Relaxed crystal structures

Ta2CP (P63/mmc), relaxed in r2SCAN:
{"group": "P6_3/mmc", "cell": {"a": 3.296, "c": 11.455}, "sites": [["Ta", "4f", "1/3", "2/3", 0.5994], ["C", "2a", 0, 0, 0], ["P", "2c", "1/3", "2/3", 0.25]]}

HfWC2 (P63/mmc), relaxed in PBEsol:
{"group": "P6_3/mmc", "cell": {"a": 3.106, "c": 10.54}, "sites": [["C", "4f", "1/3", "2/3", 0.6304], ["Hf", "2a", 0, 0, 0], ["W", "2c", "1/3", "2/3", 0.25]]}
